Relaxed structures: P63/mmc AuSn(10-11) on Fm-3m PbTe(100)

3 cells of AuSn(10-11) on 4 of PbTe(100), with [01-1-1] along [011]; the film is strained by +0.1% and −3.3% in the plane and +2.4% along its normal. The learned potential PET-MAD placed the film on the substrate, for up to three pairs of terminations. DFT then relaxed up to 6 Å on each side of the interface, with the rest of the substrate held and the rest of the film rigid, and the same atoms of each slab alone.

The interface (24 Au, 28 Pb, 24 Sn and 28 Te atoms), relaxed in r2SCAN+rVV10:
104
Lattice="9.2034 0 0 0 9.2034 0 0 0 46.08" pbc="T T F"
Te 2.296 2.303 6.549
Te 6.898 2.303 6.549
Te 2.296 6.905 6.549
Te 6.898 6.905 6.549
Pb 4.596 0.011 6.699
Pb 9.198 0.011 6.699
Pb 4.596 4.613 6.699
Pb 9.198 4.613 6.699
Pb 2.304 2.302 9.671
Pb 6.905 2.302 9.671
Pb 2.304 6.903 9.671
Pb 6.905 6.903 9.671
Te 0 4.597 9.77
Te 4.601 4.597 9.77
Te 0 9.199 9.77
Te 4.601 9.199 9.77
Pb 0 0 13.063
Pb 4.602 0 13.063
Te 2.301 2.301 13.063
Te 6.902 2.301 13.063
Pb 0 4.602 13.063
Pb 4.602 4.602 13.063
Te 2.301 6.902 13.063
Te 6.902 6.902 13.063
Te 0 0 16.317
Te 4.602 0 16.317
Pb 2.301 2.301 16.317
Pb 6.902 2.301 16.317
Te 0 4.602 16.317
Te 4.602 4.602 16.317
Pb 2.301 6.902 16.317
Pb 6.902 6.902 16.317
Pb 0 0 19.571
Pb 4.602 0 19.571
Te 2.301 2.301 19.571
Te 6.902 2.301 19.571
Pb 0 4.602 19.571
Pb 4.602 4.602 19.571
Te 2.301 6.902 19.571
Te 6.902 6.902 19.571
Pb 2.3 2.336 22.737
Pb 2.287 6.922 22.731
Pb 6.859 6.912 22.733
Te 4.603 4.599 22.773
Te 0.009 9.195 22.788
Pb 6.891 2.303 22.92
Te 0.006 4.604 22.915
Te 4.596 9.198 22.913
Te 2.326 2.197 25.944
Te 2.366 6.838 25.915
Te 6.999 6.882 25.94
Pb 0.012 9.192 26.022
Te 6.945 2.248 26.082
Pb 4.707 4.501 26.077
Pb 0.082 4.507 26.232
Pb 4.67 9.095 26.299
Au 2.982 3.325 28.335
Au 5.893 6.24 28.342
Sn 1.819 7.389 28.752
Au 9.189 0.021 28.942
Sn 4.681 1.595 29.513
Sn 7.637 4.537 29.501
Au 1.185 4.956 29.7
Au 4.251 8.043 29.689
Au 7.423 1.798 29.964
Sn 4.043 5.175 30.032
Sn 1.016 2.253 30.122
Sn 6.953 8.21 30.129
Au 2.788 0.496 31.348
Au 8.729 6.45 31.325
Au 5.79 3.439 31.47
Sn 1.296 4.836 32.718
Sn 4.404 7.919 32.715
Sn 7.514 1.71 32.827
Au 4.098 5.124 32.864
Au 1.107 1.985 32.988
Au 7.255 8.116 33
Sn 0.881 8.348 33.083
Sn 3.893 2.32 33.278
Sn 6.912 5.332 33.27
Au 5.627 0.528 34.57
Au 8.695 3.595 34.57
Au 2.56 6.663 34.57
Sn 1.202 1.897 35.983
Sn 4.27 4.965 35.983
Sn 7.338 8.032 35.983
Au 4.013 2.152 36.182
Au 7.081 5.22 36.182
Au 0.945 8.287 36.182
Sn 6.804 2.425 36.362
Sn 0.669 5.493 36.362
Sn 3.736 8.561 36.362
Au 8.509 0.728 37.78
Au 2.374 3.796 37.78
Au 5.442 6.863 37.78
Sn 4.079 2.099 39.162
Au 6.742 2.506 39.209
Sn 7.147 5.167 39.162
Au 0.607 5.573 39.209
Sn 1.011 8.235 39.162
Au 3.674 8.641 39.209
Sn 0.402 2.707 39.553
Sn 3.47 5.775 39.553
Sn 6.537 8.843 39.553

The strained slab of P63/mmc AuSn(10-11) alone (24 Au and 24 Sn atoms), relaxed in r2SCAN+rVV10:
48
Lattice="9.2034 0 0 0 9.2034 0 0 0 25.6" pbc="T T F"
Au 9.091 0.137 7.295
Au 2.954 3.205 7.294
Au 6.023 6.274 7.295
Sn 4.699 1.461 8.168
Sn 7.767 4.529 8.168
Sn 1.632 7.596 8.168
Au 7.389 1.839 8.668
Au 1.254 4.907 8.668
Au 4.321 7.974 8.668
Sn 0.944 2.148 8.774
Sn 4.012 5.216 8.773
Sn 7.08 8.284 8.774
Au 2.663 0.432 10.096
Au 5.73 3.499 10.096
Au 8.798 6.567 10.096
Sn 7.462 1.766 11.533
Sn 1.326 4.834 11.533
Sn 4.394 7.902 11.533
Au 1.081 2.013 11.739
Au 4.148 5.081 11.738
Au 7.216 8.149 11.739
Sn 3.907 2.255 11.884
Sn 6.975 5.323 11.884
Sn 0.84 8.39 11.883
Au 5.604 0.555 13.319
Au 8.672 3.622 13.319
Au 2.536 6.69 13.319
Sn 1.178 1.924 14.732
Sn 4.246 4.992 14.732
Sn 7.314 8.059 14.732
Au 3.99 2.179 14.931
Au 7.057 5.247 14.931
Au 0.922 8.314 14.931
Sn 6.781 2.452 15.111
Sn 0.645 5.52 15.111
Sn 3.713 8.588 15.111
Au 8.486 0.755 16.529
Au 2.35 3.823 16.529
Au 5.418 6.89 16.529
Sn 4.055 2.126 17.911
Sn 7.123 5.194 17.911
Sn 0.987 8.262 17.911
Au 6.719 2.533 17.958
Au 0.583 5.601 17.958
Au 3.651 8.668 17.958
Sn 0.378 2.734 18.301
Sn 3.446 5.802 18.301
Sn 6.514 8.87 18.301

The interface (24 Au, 28 Pb, 24 Sn and 28 Te atoms), relaxed in r2SCAN+rVV10:
104
Lattice="9.2034 0 0 0 9.2034 0 0 0 48" pbc="T T F"
Te 2.296 2.303 7.38
Te 6.898 2.303 7.38
Te 2.296 6.905 7.38
Te 6.898 6.905 7.38
Pb 4.596 0.011 7.529
Pb 9.198 0.011 7.529
Pb 4.596 4.613 7.529
Pb 9.198 4.613 7.529
Pb 2.304 2.302 10.502
Pb 6.905 2.302 10.502
Pb 2.304 6.903 10.502
Pb 6.905 6.903 10.502
Te 0 4.597 10.601
Te 4.601 4.597 10.601
Te 0 9.199 10.601
Te 4.601 9.199 10.601
Pb 0 0 13.894
Pb 4.602 0 13.894
Te 2.301 2.301 13.894
Te 6.902 2.301 13.894
Pb 0 4.602 13.894
Pb 4.602 4.602 13.894
Te 2.301 6.902 13.894
Te 6.902 6.902 13.894
Te 0 0 17.148
Te 4.602 0 17.148
Pb 2.301 2.301 17.148
Pb 6.902 2.301 17.148
Te 0 4.602 17.148
Te 4.602 4.602 17.148
Pb 2.301 6.902 17.148
Pb 6.902 6.902 17.148
Pb 0 0 20.402
Pb 4.602 0 20.402
Te 2.301 2.301 20.402
Te 6.902 2.301 20.402
Pb 0 4.602 20.402
Pb 4.602 4.602 20.402
Te 2.301 6.902 20.402
Te 6.902 6.902 20.402
Te 9.193 0.01 23.621
Pb 6.911 2.293 23.624
Te 4.59 4.613 23.602
Pb 2.284 6.92 23.628
Te 4.594 0.013 23.671
Pb 2.256 2.3 23.652
Te 9.192 4.61 23.67
Pb 6.903 6.946 23.655
Pb 4.596 4.606 26.713
Te 2.294 2.345 26.785
Te 6.86 6.912 26.792
Pb 4.552 0.078 26.921
Te 6.851 2.357 26.923
Pb 9.13 4.655 26.92
Te 2.284 6.922 26.926
Pb 0.013 9.195 27.061
Sn 0.324 2.739 29.672
Sn 3.401 5.824 29.677
Sn 6.486 8.906 29.673
Au 3.288 2.954 29.936
Sn 5.99 3.235 29.875
Au 6.272 5.937 29.931
Au 0.108 9.118 29.978
Sn 2.812 0.286 30.097
Sn 8.94 6.415 30.102
Au 1.499 4.679 31.39
Au 4.548 7.728 31.389
Au 7.574 1.654 31.461
Sn 3.197 2.963 32.8
Sn 6.263 6.028 32.797
Sn 0.112 9.113 32.804
Au 2.928 0.158 33.02
Au 9.069 6.298 33.023
Au 6.004 3.223 33.089
Sn 5.74 0.39 33.226
Sn 8.837 3.486 33.226
Sn 2.672 6.555 33.236
Au 1.325 1.762 34.631
Au 4.393 4.83 34.631
Au 7.461 7.898 34.631
Sn 3.054 0.043 35.984
Sn 6.121 3.111 35.984
Sn 9.189 6.179 35.984
Au 5.858 0.309 36.227
Au 8.926 3.377 36.227
Au 2.79 6.444 36.227
Sn 8.651 0.581 36.428
Sn 2.515 3.648 36.428
Sn 5.583 6.716 36.428
Au 4.226 1.936 37.81
Au 7.294 5.004 37.81
Au 1.158 8.072 37.81
Sn 5.981 0.2 39.112
Sn 9.049 3.268 39.112
Sn 2.913 6.336 39.112
Au 8.755 0.497 39.382
Au 2.619 3.565 39.382
Au 5.687 6.633 39.382
Sn 2.24 0.871 39.731
Sn 5.308 3.939 39.731
Sn 8.375 7.007 39.731
Au 7.031 2.214 40.654
Au 0.895 5.282 40.654
Au 3.963 8.35 40.654

The strained slab of P63/mmc AuSn(10-11) alone (24 Au and 24 Sn atoms), relaxed in r2SCAN+rVV10:
48
Lattice="9.2034 0 0 0 9.2034 0 0 0 25.6" pbc="T T F"
Sn 0.377 2.696 7.25
Sn 3.446 5.765 7.251
Sn 6.513 8.832 7.25
Sn 2.787 0.268 7.727
Au 3.222 2.901 7.718
Sn 5.854 3.336 7.727
Au 6.289 5.968 7.718
Sn 8.921 6.405 7.73
Au 0.154 9.037 7.718
Au 7.583 1.637 8.996
Au 1.447 4.705 8.995
Au 4.516 7.773 8.997
Sn 3.137 3.025 10.509
Sn 6.205 6.092 10.509
Sn 0.069 9.16 10.509
Au 2.889 0.197 10.645
Au 5.957 3.265 10.645
Au 9.026 6.332 10.647
Sn 5.727 0.426 10.802
Sn 8.795 3.494 10.801
Sn 2.66 6.561 10.8
Au 1.29 1.812 12.279
Au 4.358 4.879 12.279
Au 7.426 7.947 12.279
Sn 3.018 0.093 13.633
Sn 6.086 3.16 13.633
Sn 9.154 6.228 13.633
Au 5.823 0.358 13.876
Au 8.89 3.426 13.876
Au 2.755 6.494 13.876
Sn 8.616 0.63 14.076
Sn 2.48 3.698 14.076
Sn 5.548 6.765 14.076
Au 4.191 1.985 15.459
Au 7.258 5.053 15.459
Au 1.123 8.121 15.459
Sn 5.946 0.25 16.761
Sn 9.014 3.317 16.761
Sn 2.878 6.385 16.761
Au 8.719 0.547 17.031
Au 2.584 3.614 17.031
Au 5.651 6.682 17.031
Sn 2.204 0.921 17.379
Sn 5.272 3.988 17.379
Sn 8.34 7.056 17.379
Au 6.995 2.264 18.303
Au 0.86 5.332 18.303
Au 3.928 8.399 18.303
